Relaxed structures from a DFT study of the reaction C4H9S* + H2 → BuSH + H* at a full inhibitor layer of butanethiol (bound by BuSH → C4H9S* + ½ H2; 5.6 per nm²) on bare TiN(100)

They can include metastable forms and reference structures, such as a clean host or a free molecule. Learned potentials proposed many of the starting structures, and made any amorphous part.

A slab (C40H90N80S10Ti80), relaxed in r2SCAN+rVV10 with the first 80 atoms held:
300
Lattice="13.3585 0 0 0 13.3585 0 0 0 30" pbc="T T F"
N 0 0 6
N 6.679 0 6
Ti 4.676 0.668 6
Ti 11.355 0.668 6
N 2.672 1.336 6
N 9.351 1.336 6
Ti 0.668 2.004 6
Ti 7.347 2.004 6
N 5.343 2.672 6
N 12.023 2.672 6
Ti 3.34 3.34 6
Ti 10.019 3.34 6
N 1.336 4.008 6
N 8.015 4.008 6
Ti 6.011 4.676 6
Ti 12.691 4.676 6
N 4.008 5.343 6
N 10.687 5.343 6
Ti 2.004 6.011 6
Ti 8.683 6.011 6
N 0 6.679 6
N 6.679 6.679 6
Ti 4.676 7.347 6
Ti 11.355 7.347 6
N 2.672 8.015 6
N 9.351 8.015 6
Ti 0.668 8.683 6
Ti 7.347 8.683 6
N 5.343 9.351 6
N 12.023 9.351 6
Ti 3.34 10.019 6
Ti 10.019 10.019 6
N 1.336 10.687 6
N 8.015 10.687 6
Ti 6.011 11.355 6
Ti 12.691 11.355 6
N 4.008 12.023 6
N 10.687 12.023 6
Ti 2.004 12.691 6
Ti 8.683 12.691 6
Ti 0 0 8.112
Ti 6.679 0 8.112
N 4.676 0.668 8.112
N 11.355 0.668 8.112
Ti 2.672 1.336 8.112
Ti 9.351 1.336 8.112
N 0.668 2.004 8.112
N 7.347 2.004 8.112
Ti 5.343 2.672 8.112
Ti 12.023 2.672 8.112
N 3.34 3.34 8.112
N 10.019 3.34 8.112
Ti 1.336 4.008 8.112
Ti 8.015 4.008 8.112
N 6.011 4.676 8.112
N 12.691 4.676 8.112
Ti 4.008 5.343 8.112
Ti 10.687 5.343 8.112
N 2.004 6.011 8.112
N 8.683 6.011 8.112
Ti 0 6.679 8.112
Ti 6.679 6.679 8.112
N 4.676 7.347 8.112
N 11.355 7.347 8.112
Ti 2.672 8.015 8.112
Ti 9.351 8.015 8.112
N 0.668 8.683 8.112
N 7.347 8.683 8.112
Ti 5.343 9.351 8.112
Ti 12.023 9.351 8.112
N 3.34 10.019 8.112
N 10.019 10.019 8.112
Ti 1.336 10.687 8.112
Ti 8.015 10.687 8.112
N 6.011 11.355 8.112
N 12.691 11.355 8.112
Ti 4.008 12.023 8.112
Ti 10.687 12.023 8.112
N 2.004 12.691 8.112
N 8.683 12.691 8.112
Ti 4.669 0.66 10.233
Ti 11.372 0.68 10.226
Ti 0.645 1.996 10.242
Ti 7.363 2.013 10.224
Ti 3.345 3.332 10.224
Ti 10.029 3.312 10.245
Ti 5.997 4.659 10.242
Ti 12.696 4.664 10.221
N 10.683 5.339 10.237
Ti 1.988 6.006 10.231
Ti 8.67 6.021 10.21
Ti 4.688 7.348 10.225
Ti 11.346 7.36 10.216
Ti 0.678 8.688 10.221
Ti 7.33 8.678 10.23
Ti 3.325 10.01 10.234
Ti 10.026 10.027 10.219
Ti 12.679 11.347 10.238
Ti 6.025 11.361 10.223
Ti 2.023 12.702 10.228
Ti 8.678 12.692 10.24
N 6.679 0.008 10.265
N 2.668 1.339 10.265
N 9.36 1.326 10.279
N 5.348 2.66 10.28
N 12.022 2.677 10.254
N 1.338 3.996 10.269
N 8.018 4.013 10.272
N 3.999 5.347 10.266
N 6.676 6.666 10.266
N 13.349 6.681 10.26
N 2.674 8.003 10.267
N 9.34 8.026 10.256
N 12.027 9.346 10.264
N 5.334 9.358 10.265
N 1.33 10.696 10.266
N 8.019 10.679 10.267
N 4.013 12.011 10.27
N 10.684 12.032 10.268
N 0.008 13.345 10.277
N 11.416 0.688 12.245
N 7.414 2.041 12.247
Ti 10.684 5.346 12.22
N 8.73 6.047 12.245
N 4.626 0.632 12.296
N 0.638 1.977 12.309
N 3.376 3.366 12.257
Ti 1.332 3.981 12.316
N 5.942 4.64 12.3
N 12.693 4.712 12.307
N 1.922 5.975 12.282
N 11.277 7.325 12.261
N 4.73 7.374 12.259
N 7.275 8.649 12.283
N 0.722 8.709 12.264
N 3.269 9.981 12.286
N 10.076 10.045 12.26
N 12.622 11.319 12.287
N 6.072 11.382 12.259
N 2.069 12.72 12.263
N 8.618 12.657 12.294
Ti 6.687 0.015 12.383
Ti 2.682 1.348 12.43
Ti 9.379 1.309 12.384
Ti 5.353 2.639 12.382
N 10.016 3.343 12.403
Ti 8.014 4.027 12.385
Ti 3.997 5.361 12.371
Ti 6.698 6.644 12.373
Ti 13.345 6.686 12.363
Ti 2.676 7.984 12.368
Ti 9.331 8.045 12.363
Ti 12.033 9.314 12.36
Ti 5.332 9.365 12.371
Ti 1.329 10.7 12.376
Ti 8.028 10.664 12.366
Ti 4.029 11.998 12.372
Ti 10.682 12.029 12.386
Ti 0.024 13.339 12.379
Ti 12.014 2.687 12.517
S 6.434 1.336 14.524
S 7.597 5.396 14.526
S 3.56 6.722 14.497
S 12.92 7.987 14.5
S 8.922 9.386 14.51
S 4.924 10.734 14.507
S 0.934 12.04 14.505
S 10.303 13.348 14.517
S 2.638 2.498 14.624
S 12.309 2.938 14.838
H 10.723 7.125 15.043
H 5.394 4.574 15.08
H 1.379 5.859 15.094
H 6.724 8.59 15.118
H 2.746 9.902 15.145
H 12.117 11.203 15.146
H 8.14 12.517 15.216
H 4.404 0.368 15.388
H 10.234 4.053 15.447
C 6.322 4.726 15.642
C 2.327 6.002 15.626
C 11.672 7.224 15.585
C 7.676 8.709 15.649
H 0.865 1.279 15.698
C 3.701 10.044 15.664
C 13.075 11.34 15.661
C 9.119 12.631 15.695
C 5.394 0.569 15.806
H 10.211 2.324 15.806
H 12.025 6.218 15.836
C 10.822 3.228 15.858
H 2.694 5.011 15.902
H 8.013 7.71 15.932
H 0.077 10.348 15.943
H 9.48 11.628 15.935
C 1.835 1.652 16.025
H 6.667 3.742 15.961
H 4.061 9.053 15.951
H 5.846 12.96 16.04
H 2.45 0.786 16.287
H 5.65 6.581 16.487
H 1.696 7.839 16.538
H 11.107 9.058 16.531
H 7.098 10.565 16.554
H 3.085 11.888 16.57
H 12.477 13.189 16.576
H 8.552 1.086 16.7
H 4.728 2.346 16.798
C 6.096 5.644 16.833
C 2.141 6.888 16.848
C 11.491 8.078 16.833
C 9.031 0.131 16.949
H 1.009 3.413 16.903
C 7.513 9.602 16.868
C 3.534 10.939 16.882
C 12.917 12.233 16.883
C 5.31 1.452 17.043
C 1.67 2.594 17.206
H 8.432 3.641 17.156
H 10.046 0.367 17.285
H 6.316 1.799 17.309
C 11.28 3.51 17.288
H 11.689 4.525 17.333
H 7.063 5.898 17.278
H 3.124 7.123 17.27
H 12.473 8.252 17.287
H 8.503 9.809 17.291
H 4.522 11.178 17.292
H 0.55 12.46 17.291
H 9.577 7.292 17.414
H 12.112 2.841 17.519
H 2.635 3.046 17.463
H 4.229 4.783 17.475
H 0.299 5.985 17.505
H 5.639 8.774 17.525
H 1.69 10.062 17.564
H 11.066 11.373 17.566
H 7.267 12.546 17.725
C 5.214 5.006 17.901
H 9.052 5.104 17.907
C 1.282 6.234 17.924
C 10.561 7.459 17.868
C 6.631 8.979 17.944
H 3.711 0.35 17.972
C 2.682 10.293 17.969
C 12.064 11.586 17.968
C 8.895 4.035 18.063
C 8.269 12.807 18.078
C 4.696 0.739 18.244
H 0.156 1.4 18.153
H 5.645 4.043 18.187
H 1.735 5.281 18.212
H 10.939 6.471 18.152
H 7.045 8.006 18.227
H 3.125 9.33 18.246
H 12.495 10.613 18.233
H 8.758 11.857 18.319
C 1.09 1.897 18.433
C 10.205 3.325 18.359
H 10.012 2.257 18.483
H 5.303 13.219 18.492
H 1.768 1.098 18.755
H 8.18 3.916 18.881
H 4.641 6.853 18.898
H 0.67 8.074 18.909
H 10.05 9.321 18.862
H 6.067 10.824 18.947
H 11.529 0.071 18.984
H 2.076 12.122 18.971
H 7.722 1.273 19.117
C 5.059 5.874 19.143
C 10.419 8.324 19.114
C 1.116 7.108 19.16
C 6.496 9.848 19.187
C 2.544 11.163 19.211
C 11.948 12.447 19.218
C 8.164 0.297 19.336
H 3.951 2.507 19.257
H 0.133 3.636 19.306
H 10.61 3.672 19.316
C 4.572 1.633 19.47
C 0.837 2.85 19.593
H 6.027 6.043 19.622
H 2.084 7.308 19.627
H 11.384 8.449 19.613
H 7.47 10.024 19.65
H 3.521 11.375 19.651
H 12.93 12.611 19.671
H 9.147 0.472 19.779
H 5.55 1.997 19.795
H 9.725 7.882 19.832
H 1.761 3.338 19.913
H 4.401 5.404 19.877
H 0.479 6.627 19.906
H 5.852 9.375 19.932
H 1.93 10.675 19.972
H 11.306 11.98 19.968
H 7.541 13.17 20.091
H 4.119 1.099 20.308
H 0.421 2.326 20.457

A slab (C40H92N80S10Ti80), relaxed in r2SCAN+rVV10 with the first 80 atoms held:
302
Lattice="13.3585 0 0 0 13.3585 0 0 0 30" pbc="T T F"
N 0 0 6
N 6.679 0 6
Ti 4.676 0.668 6
Ti 11.355 0.668 6
N 2.672 1.336 6
N 9.351 1.336 6
Ti 0.668 2.004 6
Ti 7.347 2.004 6
N 5.343 2.672 6
N 12.023 2.672 6
Ti 3.34 3.34 6
Ti 10.019 3.34 6
N 1.336 4.008 6
N 8.015 4.008 6
Ti 6.011 4.676 6
Ti 12.691 4.676 6
N 4.008 5.343 6
N 10.687 5.343 6
Ti 2.004 6.011 6
Ti 8.683 6.011 6
N 0 6.679 6
N 6.679 6.679 6
Ti 4.676 7.347 6
Ti 11.355 7.347 6
N 2.672 8.015 6
N 9.351 8.015 6
Ti 0.668 8.683 6
Ti 7.347 8.683 6
N 5.343 9.351 6
N 12.023 9.351 6
Ti 3.34 10.019 6
Ti 10.019 10.019 6
N 1.336 10.687 6
N 8.015 10.687 6
Ti 6.011 11.355 6
Ti 12.691 11.355 6
N 4.008 12.023 6
N 10.687 12.023 6
Ti 2.004 12.691 6
Ti 8.683 12.691 6
Ti 0 0 8.112
Ti 6.679 0 8.112
N 4.676 0.668 8.112
N 11.355 0.668 8.112
Ti 2.672 1.336 8.112
Ti 9.351 1.336 8.112
N 0.668 2.004 8.112
N 7.347 2.004 8.112
Ti 5.343 2.672 8.112
Ti 12.023 2.672 8.112
N 3.34 3.34 8.112
N 10.019 3.34 8.112
Ti 1.336 4.008 8.112
Ti 8.015 4.008 8.112
N 6.011 4.676 8.112
N 12.691 4.676 8.112
Ti 4.008 5.343 8.112
Ti 10.687 5.343 8.112
N 2.004 6.011 8.112
N 8.683 6.011 8.112
Ti 0 6.679 8.112
Ti 6.679 6.679 8.112
N 4.676 7.347 8.112
N 11.355 7.347 8.112
Ti 2.672 8.015 8.112
Ti 9.351 8.015 8.112
N 0.668 8.683 8.112
N 7.347 8.683 8.112
Ti 5.343 9.351 8.112
Ti 12.023 9.351 8.112
N 3.34 10.019 8.112
N 10.019 10.019 8.112
Ti 1.336 10.687 8.112
Ti 8.015 10.687 8.112
N 6.011 11.355 8.112
N 12.691 11.355 8.112
Ti 4.008 12.023 8.112
Ti 10.687 12.023 8.112
N 2.004 12.691 8.112
N 8.683 12.691 8.112
Ti 4.662 0.66 10.234
Ti 11.365 0.675 10.224
Ti 0.654 1.997 10.236
Ti 7.357 2.007 10.223
Ti 3.349 3.345 10.219
Ti 10.008 3.331 10.237
Ti 5.998 4.669 10.236
Ti 12.699 4.681 10.22
Ti 1.988 6.004 10.237
Ti 8.695 6.018 10.223
Ti 11.342 7.341 10.236
Ti 4.687 7.353 10.222
Ti 0.678 8.689 10.221
Ti 7.334 8.676 10.235
Ti 3.326 10.011 10.233
Ti 10.029 10.025 10.222
Ti 12.677 11.348 10.233
Ti 6.024 11.359 10.223
Ti 2.015 12.696 10.219
Ti 8.672 12.689 10.241
N 6.674 0.007 10.265
N 2.664 1.344 10.262
N 9.355 1.326 10.284
N 5.346 2.662 10.268
N 12.018 2.68 10.269
N 1.339 3.998 10.27
N 8.009 4.017 10.268
N 10.69 5.335 10.27
N 4.001 5.352 10.266
N 6.683 6.669 10.268
N 13.352 6.688 10.268
N 2.675 8.004 10.267
N 9.345 8.024 10.267
N 12.026 9.341 10.268
N 5.337 9.359 10.265
N 1.329 10.695 10.265
N 8.02 10.678 10.27
N 4.011 12.011 10.266
N 10.68 12.031 10.264
N 0.003 13.349 10.269
N 7.391 2.03 12.249
N 3.396 3.371 12.244
N 12.745 4.702 12.248
N 4.6 0.632 12.28
N 11.417 0.7 12.251
N 0.604 1.974 12.301
N 9.967 3.319 12.291
N 5.943 4.643 12.297
N 1.932 5.978 12.294
N 8.743 6.042 12.259
N 11.289 7.317 12.296
N 4.733 7.377 12.257
N 0.726 8.712 12.253
N 7.279 8.652 12.292
N 3.27 9.985 12.29
N 10.078 10.049 12.258
N 12.625 11.322 12.292
N 6.069 11.383 12.258
N 2.062 12.72 12.25
N 8.617 12.662 12.307
Ti 6.669 0.018 12.372
Ti 9.37 1.318 12.412
Ti 2.664 1.354 12.372
Ti 5.351 2.649 12.368
Ti 12.016 2.698 12.38
Ti 1.349 3.981 12.37
Ti 8.004 4.036 12.373
Ti 10.705 5.32 12.376
Ti 3.998 5.368 12.373
Ti 6.692 6.655 12.372
Ti 13.348 6.705 12.377
Ti 2.684 7.992 12.37
Ti 9.342 8.037 12.376
Ti 12.036 9.331 12.373
Ti 5.334 9.372 12.375
Ti 1.327 10.708 12.373
Ti 8.03 10.664 12.374
Ti 4.019 11.997 12.366
Ti 10.68 12.041 12.373
Ti 0.015 13.337 12.371
S 10.363 0.026 14.518
S 6.201 1.366 14.513
H 9.033 2.53 14.504
S 2.342 2.738 14.509
S 7.6 5.436 14.523
S 3.582 6.765 14.507
S 12.951 8.142 14.514
S 8.934 9.429 14.515
S 4.921 10.76 14.512
S 0.945 12.111 14.506
H 8.34 2.255 14.608
S 11.724 4.154 14.557
H 5.427 4.567 15.136
H 4.04 0.568 15.244
H 1.402 5.937 15.156
H 10.798 7.289 15.222
H 6.755 8.605 15.159
H 2.738 9.949 15.159
H 12.139 11.3 15.204
H 8.163 12.649 15.183
H 0.205 1.961 15.33
C 5.022 0.689 15.716
H 9.626 3.881 15.711
C 6.363 4.758 15.674
C 2.356 6.092 15.672
C 11.754 7.489 15.72
C 7.705 8.763 15.681
C 3.694 10.089 15.676
C 13.103 11.452 15.701
C 9.125 12.759 15.696
C 1.213 2.041 15.753
C 10.655 3.607 15.943
H 1.56 1.026 15.963
H 10.725 2.517 16.006
H 6.743 3.789 16.01
H 2.724 5.109 15.973
H 12.158 6.529 16.043
H 8.069 7.781 15.993
H 4.049 9.098 15.969
H 0.112 10.468 16.003
H 9.445 11.756 15.992
H 5.384 13.051 15.977
H 5.666 6.614 16.497
H 11.117 9.366 16.54
H 7.102 10.637 16.534
H 8.58 1.275 16.614
H 1.728 7.947 16.551
H 3.101 11.948 16.572
H 12.548 13.334 16.571
H 4.498 2.544 16.657
H 0.775 3.867 16.782
C 8.993 0.306 16.913
C 4.944 1.586 16.941
C 6.134 5.691 16.854
C 2.187 7.007 16.876
C 11.572 8.437 16.897
C 7.527 9.687 16.875
C 3.533 10.994 16.889
C 12.964 12.377 16.9
C 1.211 2.891 17.015
C 11.079 4.261 17.248
H 10.877 5.33 17.177
H 9.99 0.502 17.325
H 5.961 1.805 17.288
H 2.246 3.082 17.324
H 7.102 5.971 17.279
H 3.177 7.26 17.273
H 12.559 8.701 17.295
H 8.512 9.915 17.298
H 4.525 11.217 17.3
H 0.602 12.588 17.304
H 12.158 4.153 17.373
H 4.289 4.813 17.533
H 5.655 8.863 17.541
H 0.37 6.098 17.587
H 9.751 7.54 17.617
H 1.678 10.144 17.572
H 11.097 11.569 17.592
H 7.126 12.829 17.573
H 3.135 0.739 17.737
H 8.33 3.694 17.681
H 12.79 2.015 17.843
C 5.277 5.056 17.943
C 1.354 6.372 17.984
C 10.724 7.846 18.021
C 6.644 9.081 17.959
C 2.672 10.366 17.979
C 12.094 11.778 17.998
C 8.116 13.042 17.993
C 4.154 0.953 18.08
C 0.456 2.233 18.163
H 5.724 4.101 18.239
H 1.829 5.435 18.292
H 7.062 8.115 18.263
H 3.103 9.4 18.263
H 12.508 10.809 18.292
H 8.536 12.072 18.28
H 4.597 13.341 18.328
H 0.912 1.26 18.38
H 11.203 6.934 18.393
H 10.461 2.614 18.501
C 10.358 3.705 18.476
C 8.887 4.092 18.533
H 8.781 5.18 18.516
H 4.685 6.908 18.917
H 0.7 8.216 18.933
H 10.063 9.739 18.867
H 6.083 10.949 18.919
H 11.549 0.282 18.98
H 7.526 1.526 18.972
H 2.099 12.211 18.975
H 3.674 2.802 19.113
C 7.974 0.562 19.227
C 5.122 5.94 19.173
C 1.184 7.273 19.201
C 10.523 8.802 19.19
C 6.501 9.975 19.184
C 2.538 11.24 19.218
C 11.972 12.665 19.23
C 4.108 1.822 19.328
H 13.32 4.042 19.263
C 0.434 3.072 19.434
H 8.408 3.724 19.442
H 10.86 4.08 19.374
H 6.093 6.133 19.638
H 2.152 7.516 19.647
H 8.948 0.762 19.681
H 5.113 1.99 19.724
H 11.479 9.052 19.659
H 7.472 10.153 19.655
H 3.513 11.427 19.674
H 12.95 12.84 19.686
H 1.447 3.261 19.797
H 4.481 5.471 19.923
H 5.846 9.522 19.932
H 7.342 0.089 19.982
H 0.575 6.791 19.969
H 9.882 8.36 19.956
H 1.903 10.766 19.97
H 11.329 12.206 19.985
H 3.511 1.357 20.116
H 13.24 2.568 20.23

A slab (C40H90N80S10Ti80), relaxed in r2SCAN+rVV10 with the first 80 atoms held:
300
Lattice="13.3585 0 0 0 13.3585 0 0 0 30" pbc="T T F"
N 0 0 6
N 6.679 0 6
Ti 4.676 0.668 6
Ti 11.355 0.668 6
N 2.672 1.336 6
N 9.351 1.336 6
Ti 0.668 2.004 6
Ti 7.347 2.004 6
N 5.343 2.672 6
N 12.023 2.672 6
Ti 3.34 3.34 6
Ti 10.019 3.34 6
N 1.336 4.008 6
N 8.015 4.008 6
Ti 6.011 4.676 6
Ti 12.691 4.676 6
N 4.008 5.343 6
N 10.687 5.343 6
Ti 2.004 6.011 6
Ti 8.683 6.011 6
N 0 6.679 6
N 6.679 6.679 6
Ti 4.676 7.347 6
Ti 11.355 7.347 6
N 2.672 8.015 6
N 9.351 8.015 6
Ti 0.668 8.683 6
Ti 7.347 8.683 6
N 5.343 9.351 6
N 12.023 9.351 6
Ti 3.34 10.019 6
Ti 10.019 10.019 6
N 1.336 10.687 6
N 8.015 10.687 6
Ti 6.011 11.355 6
Ti 12.691 11.355 6
N 4.008 12.023 6
N 10.687 12.023 6
Ti 2.004 12.691 6
Ti 8.683 12.691 6
Ti 0 0 8.112
Ti 6.679 0 8.112
N 4.676 0.668 8.112
N 11.355 0.668 8.112
Ti 2.672 1.336 8.112
Ti 9.351 1.336 8.112
N 0.668 2.004 8.112
N 7.347 2.004 8.112
Ti 5.343 2.672 8.112
Ti 12.023 2.672 8.112
N 3.34 3.34 8.112
N 10.019 3.34 8.112
Ti 1.336 4.008 8.112
Ti 8.015 4.008 8.112
N 6.011 4.676 8.112
N 12.691 4.676 8.112
Ti 4.008 5.343 8.112
Ti 10.687 5.343 8.112
N 2.004 6.011 8.112
N 8.683 6.011 8.112
Ti 0 6.679 8.112
Ti 6.679 6.679 8.112
N 4.676 7.347 8.112
N 11.355 7.347 8.112
Ti 2.672 8.015 8.112
Ti 9.351 8.015 8.112
N 0.668 8.683 8.112
N 7.347 8.683 8.112
Ti 5.343 9.351 8.112
Ti 12.023 9.351 8.112
N 3.34 10.019 8.112
N 10.019 10.019 8.112
Ti 1.336 10.687 8.112
Ti 8.015 10.687 8.112
N 6.011 11.355 8.112
N 12.691 11.355 8.112
Ti 4.008 12.023 8.112
Ti 10.687 12.023 8.112
N 2.004 12.691 8.112
N 8.683 12.691 8.112
Ti 4.667 0.662 10.232
Ti 11.373 0.676 10.228
Ti 0.646 1.997 10.24
Ti 7.366 2.015 10.223
Ti 3.343 3.34 10.22
Ti 10.029 3.316 10.242
Ti 5.997 4.663 10.238
Ti 12.697 4.663 10.228
N 10.686 5.34 10.236
Ti 1.984 6.003 10.241
Ti 8.671 6.02 10.208
Ti 4.688 7.35 10.222
Ti 11.348 7.36 10.221
Ti 0.679 8.689 10.222
Ti 7.33 8.677 10.23
Ti 3.326 10.009 10.234
Ti 10.028 10.029 10.221
Ti 12.676 11.345 10.237
Ti 6.024 11.36 10.221
Ti 2.019 12.698 10.222
Ti 8.68 12.691 10.239
N 6.678 0.01 10.265
N 2.666 1.341 10.264
N 9.361 1.326 10.276
N 5.348 2.662 10.273
N 12.023 2.675 10.255
N 1.336 3.997 10.281
N 8.018 4.014 10.269
N 3.998 5.35 10.266
N 6.676 6.668 10.265
N 13.348 6.681 10.269
N 2.674 8.001 10.269
N 9.341 8.026 10.256
N 12.026 9.346 10.266
N 5.336 9.359 10.264
N 1.33 10.695 10.266
N 8.02 10.68 10.268
N 4.014 12.012 10.268
N 10.684 12.033 10.272
N 0.008 13.345 10.275
N 7.418 2.044 12.246
N 3.385 3.372 12.24
Ti 10.682 5.341 12.224
N 8.73 6.046 12.241
N 4.615 0.633 12.289
N 11.411 0.679 12.26
N 0.629 1.968 12.307
N 5.945 4.642 12.303
N 12.685 4.707 12.338
N 1.923 5.976 12.297
N 11.28 7.326 12.271
N 4.731 7.375 12.255
N 0.725 8.71 12.256
N 7.275 8.651 12.284
N 3.271 9.983 12.291
N 10.076 10.048 12.257
N 12.623 11.322 12.298
N 6.074 11.386 12.252
N 2.071 12.718 12.251
N 8.62 12.661 12.287
Ti 6.68 0.024 12.37
Ti 2.68 1.35 12.399
Ti 9.378 1.315 12.38
Ti 5.354 2.65 12.381
N 10.014 3.338 12.368
Ti 1.338 3.98 12.359
Ti 8.007 4.032 12.379
Ti 3.997 5.363 12.374
Ti 6.694 6.649 12.372
Ti 13.341 6.692 12.373
Ti 2.681 7.985 12.37
Ti 9.333 8.034 12.362
Ti 12.029 9.327 12.367
Ti 5.335 9.367 12.371
Ti 1.333 10.703 12.377
Ti 8.032 10.661 12.364
Ti 4.027 11.997 12.368
Ti 10.677 12.05 12.405
Ti 0.022 13.326 12.373
Ti 12.037 2.671 12.488
S 6.33 1.413 14.483
S 7.627 5.428 14.524
S 3.592 6.737 14.508
S 12.945 8.085 14.503
S 8.953 9.36 14.499
S 4.953 10.743 14.502
S 0.975 12.082 14.503
S 10.184 0.004 14.573
S 2.549 2.626 14.556
H 10.817 4.853 14.679
H 8.018 12.367 14.819
S 12.148 2.855 14.853
H 9.816 3.434 14.989
H 1.41 5.905 15.134
H 5.481 4.55 15.208
H 10.774 7.233 15.156
H 6.771 8.573 15.178
H 2.787 9.911 15.177
H 4.218 0.558 15.267
C 10.747 3.927 15.279
H 12.187 11.267 15.27
C 8.855 12.546 15.505
H 0.74 1.421 15.604
C 5.207 0.686 15.715
C 6.433 4.741 15.715
C 2.361 6.053 15.659
C 11.731 7.39 15.667
C 7.729 8.727 15.687
C 3.75 10.057 15.68
C 13.175 11.397 15.726
H 9.241 11.567 15.787
C 1.699 1.811 15.943
H 5.59 13.046 15.934
H 6.831 3.775 16.033
H 2.722 5.066 15.954
H 12.119 6.415 15.968
H 8.082 7.747 16.015
H 4.118 9.069 15.966
H 0.189 10.402 15.983
H 2.31 0.949 16.225
H 8.209 0.988 16.5
H 1.745 7.91 16.542
H 11.122 9.247 16.546
H 7.138 10.619 16.511
H 5.832 6.622 16.563
H 3.144 11.905 16.586
C 10.703 4.312 16.746
H 12.547 13.2 16.71
C 8.369 13.291 16.739
H 4.593 2.46 16.756
H 0.892 3.6 16.789
H 9.962 5.115 16.847
C 6.238 5.665 16.908
C 2.186 6.962 16.866
C 11.556 8.297 16.878
C 7.578 9.68 16.864
C 3.605 10.96 16.894
C 5.151 1.543 16.973
C 13.1 12.287 16.96
H 7.382 12.886 16.998
C 1.51 2.757 17.116
H 11.669 4.729 17.05
H 6.167 1.855 17.242
H 0.752 12.601 17.242
H 3.174 7.198 17.277
H 12.544 8.53 17.291
H 8.572 9.924 17.258
H 4.6 11.207 17.278
H 9.408 2.714 17.354
H 2.48 3.171 17.419
H 7.215 5.879 17.362
H 4.338 4.857 17.509
H 11.11 2.404 17.642
H 0.346 6.076 17.551
H 9.699 7.446 17.565
H 5.722 8.889 17.616
H 1.786 10.077 17.625
C 10.34 3.181 17.693
H 10.228 0.268 17.757
H 11.443 11.251 17.847
H 3.535 0.464 17.905
H 13.248 1.656 17.979
C 5.316 5.062 17.962
C 1.333 6.329 17.959
C 10.689 7.685 17.974
C 6.726 9.115 17.994
C 2.785 10.316 18.006
C 9.263 13.152 17.957
C 12.446 11.577 18.139
H 9.47 12.09 18.13
C 4.539 0.813 18.162
C 0.845 2.076 18.306
H 5.714 4.092 18.275
H 1.786 5.38 18.259
H 11.124 6.733 18.292
H 7.147 8.161 18.327
H 3.241 9.358 18.277
H 13.006 10.661 18.36
H 5.126 13.268 18.364
H 1.456 1.225 18.632
H 4.736 6.931 18.909
H 0.718 8.18 18.922
H 10.086 9.554 18.908
H 6.221 11.039 18.863
H 8.333 1.428 19.04
H 2.202 12.15 19.009
C 10.185 3.688 19.121
H 11.829 0.006 19.213
C 8.614 0.384 19.201
H 3.889 2.576 19.248
H 0.007 3.874 19.171
H 9.357 4.399 19.193
C 5.14 5.954 19.184
C 1.173 7.221 19.183
C 10.54 8.599 19.184
C 6.635 10.075 19.173
C 2.67 11.192 19.245
C 4.477 1.67 19.418
C 12.369 12.433 19.396
C 0.616 3.02 19.477
H 11.089 4.206 19.451
H 7.701 13.195 19.453
H 2.143 7.434 19.64
H 11.513 8.817 19.63
H 7.624 10.266 19.598
H 5.477 1.98 19.732
H 6.096 6.125 19.685
H 3.656 11.403 19.668
H 9.995 2.877 19.826
H 0.008 12.698 19.753
H 1.562 3.414 19.862
H 4.459 5.504 19.911
H 0.544 6.748 19.941
H 9.913 8.142 19.953
H 5.998 9.679 19.968
H 2.069 10.71 20.019
H 9.277 0.343 20.067
H 4.019 1.127 20.248
H 11.855 11.904 20.203
H 0.103 2.519 20.3
